Relaxed surfaces of TlV8S2Se14 (Pmm2)

Miller indices refer to the conventional cell with roughly a = 6.6 Å, b = 8.5 Å, c = 11.5 Å. A slab's termination, or an adsorbate's site, needn't be the most stable one. Unless it was free, the lattice is the bulk crystal's, which may come from another functional.

A (010) slab (8 S, 56 Se, 4 Tl and 32 V atoms, net moment 0.7 μB), relaxed in r2SCAN:
100
Lattice="6.6817 0 0 0 23.2154 0 0 0 31.1168" pbc="T T F"
Tl 0 22.91 7.549
Se 1.661 0.967 9.84
Se 5.021 0.967 9.84
Se 0 3.9 9.843
Se 3.341 3.915 9.839
Se 1.664 6.814 9.846
Se 5.018 6.814 9.846
Se 1.667 18.379 9.843
Se 5.015 18.379 9.843
Se 3.341 21.28 9.832
Se 3.341 9.689 9.863
Se 1.664 12.568 9.868
Se 5.018 12.568 9.868
Se 0 15.469 9.86
Se 3.341 15.472 9.857
S 0 9.681 9.977
S 0 21.267 9.966
V 0 1.956 11.415
V 3.341 1.964 11.405
V 1.669 4.876 11.421
V 5.013 4.876 11.421
V 0 7.805 11.423
V 3.341 7.762 11.434
V 1.627 10.602 11.442
V 5.055 10.602 11.442
V 0 13.531 11.438
V 3.341 13.529 11.428
V 1.67 16.451 11.431
V 5.012 16.451 11.431
V 3.341 19.35 11.423
V 0 19.37 11.417
V 1.642 22.211 11.415
V 5.04 22.211 11.415
S 0 9.661 12.899
S 0 21.265 12.853
Se 1.668 0.974 12.97
Se 5.014 0.974 12.97
Se 0 3.892 12.994
Se 3.341 3.901 12.992
Se 1.662 6.801 13.007
Se 5.02 6.801 13.007
Se 3.341 9.677 13.027
Se 1.67 12.575 13.009
Se 5.012 12.575 13.009
Se 0 15.481 13.009
Se 3.341 15.482 13.004
Se 1.664 18.391 13.004
Se 5.018 18.391 13.004
Se 3.341 21.289 12.999
Tl 0 11.3 15.555
Tl 0 22.907 15.562
Se 1.67 0.967 18.108
Se 5.012 0.967 18.108
Se 0 3.873 18.108
Se 3.341 3.875 18.113
Se 1.664 6.783 18.113
Se 5.018 6.783 18.113
Se 3.341 9.682 18.118
Se 1.668 12.582 18.146
Se 5.014 12.582 18.146
Se 0 15.5 18.123
Se 3.341 15.508 18.125
Se 1.662 18.409 18.11
Se 5.02 18.409 18.11
Se 3.341 21.285 18.089
S 0 21.269 18.218
S 0 9.657 18.264
V 0 1.923 19.678
V 3.341 1.922 19.689
V 1.67 4.844 19.686
V 5.012 4.844 19.686
V 3.341 7.742 19.694
V 0 7.763 19.699
V 1.642 10.604 19.702
V 5.04 10.604 19.702
V 0 13.564 19.702
V 3.341 13.571 19.712
V 1.669 16.484 19.696
V 5.013 16.484 19.696
V 0 19.412 19.694
V 3.341 19.369 19.683
V 1.627 22.21 19.674
V 5.055 22.21 19.674
S 0 21.288 21.14
Se 1.664 0.96 21.248
Se 5.018 0.96 21.248
S 0 9.659 21.151
Se 0 3.861 21.257
Se 3.341 3.864 21.26
Se 1.667 6.771 21.273
Se 5.015 6.771 21.273
Se 3.341 9.672 21.284
Se 1.661 12.575 21.276
Se 5.021 12.575 21.276
Se 0 15.508 21.274
Se 3.341 15.523 21.278
Se 1.664 18.422 21.27
Se 5.018 18.422 21.27
Se 3.341 21.296 21.254
Tl 0 11.302 23.568

A (010) slab (8 S, 56 Se, 4 Tl and 32 V atoms), relaxed in r2SCAN with the first 34 atoms held:
100
Lattice="6.6817 0 0 0 23.2154 0 0 0 28.5642" pbc="T T F"
V 0 1.946 11.419
V 3.341 1.943 11.419
V 1.671 4.86 11.419
V 5.011 4.86 11.419
V 0 7.779 11.419
V 3.341 7.752 11.419
V 1.642 10.604 11.419
V 5.04 10.604 11.419
V 0 13.554 11.419
V 3.341 13.55 11.419
V 1.671 16.468 11.419
V 5.011 16.468 11.419
V 0 19.387 11.419
V 3.341 19.36 11.419
V 1.642 22.212 11.419
V 5.04 22.212 11.419
S 0 9.66 12.865
S 0 21.268 12.865
Se 1.66 0.969 12.986
Se 5.022 0.969 12.986
Se 0 3.883 12.994
Se 3.341 3.89 12.997
Se 1.664 6.792 13
Se 5.018 6.792 13
Se 3.341 9.682 13.006
Se 1.66 12.577 12.986
Se 5.022 12.577 12.986
Se 0 15.491 12.994
Se 3.341 15.498 12.997
Se 1.664 18.4 13
Se 5.018 18.4 13
Se 3.341 21.29 13.006
Tl 0 11.285 15.558
Tl 0 22.893 15.558
Tl 0 11.304 7.575
Tl 0 22.911 7.575
Se 1.665 0.958 9.844
Se 5.017 0.958 9.844
Se 0 3.885 9.841
Se 3.341 3.891 9.844
Se 1.665 6.791 9.84
Se 5.016 6.791 9.84
Se 3.341 9.678 9.835
Se 1.665 12.565 9.844
Se 5.017 12.565 9.844
Se 0 15.493 9.841
Se 3.341 15.498 9.844
Se 1.665 18.399 9.84
Se 5.016 18.399 9.84
Se 3.341 21.286 9.835
S 0 9.669 9.971
S 0 21.276 9.971
Se 1.67 0.962 18.081
Se 5.012 0.962 18.081
Se 0 3.871 18.07
Se 3.341 3.874 18.077
Se 1.662 6.783 18.069
Se 5.02 6.783 18.069
Se 3.341 9.664 18.057
Se 1.67 12.57 18.081
Se 5.012 12.57 18.081
Se 0 15.478 18.07
Se 3.341 15.481 18.077
Se 1.662 18.391 18.069
Se 5.02 18.391 18.069
Se 3.341 21.272 18.057
S 0 9.648 18.186
S 0 21.255 18.186
V 0 1.927 19.649
V 1.668 4.848 19.647
V 5.014 4.848 19.647
V 3.341 7.739 19.647
V 1.627 10.588 19.645
V 5.054 10.588 19.645
V 0 13.535 19.649
V 1.668 16.456 19.647
V 5.014 16.456 19.647
V 3.341 19.347 19.647
V 1.627 22.196 19.645
V 5.054 22.196 19.645
V 3.341 1.925 19.659
V 0 7.781 19.658
V 3.341 13.533 19.659
V 0 19.389 19.658
S 0 9.661 21.107
S 0 21.268 21.107
Se 1.664 0.958 21.215
Se 5.017 0.958 21.215
Se 0 3.868 21.221
Se 3.341 3.872 21.223
Se 1.664 6.783 21.23
Se 5.017 6.783 21.23
Se 3.341 9.668 21.222
Se 1.664 12.565 21.215
Se 5.017 12.565 21.215
Se 0 15.476 21.221
Se 3.341 15.479 21.223
Se 1.664 18.39 21.23
Se 5.017 18.39 21.23
Se 3.341 21.276 21.222
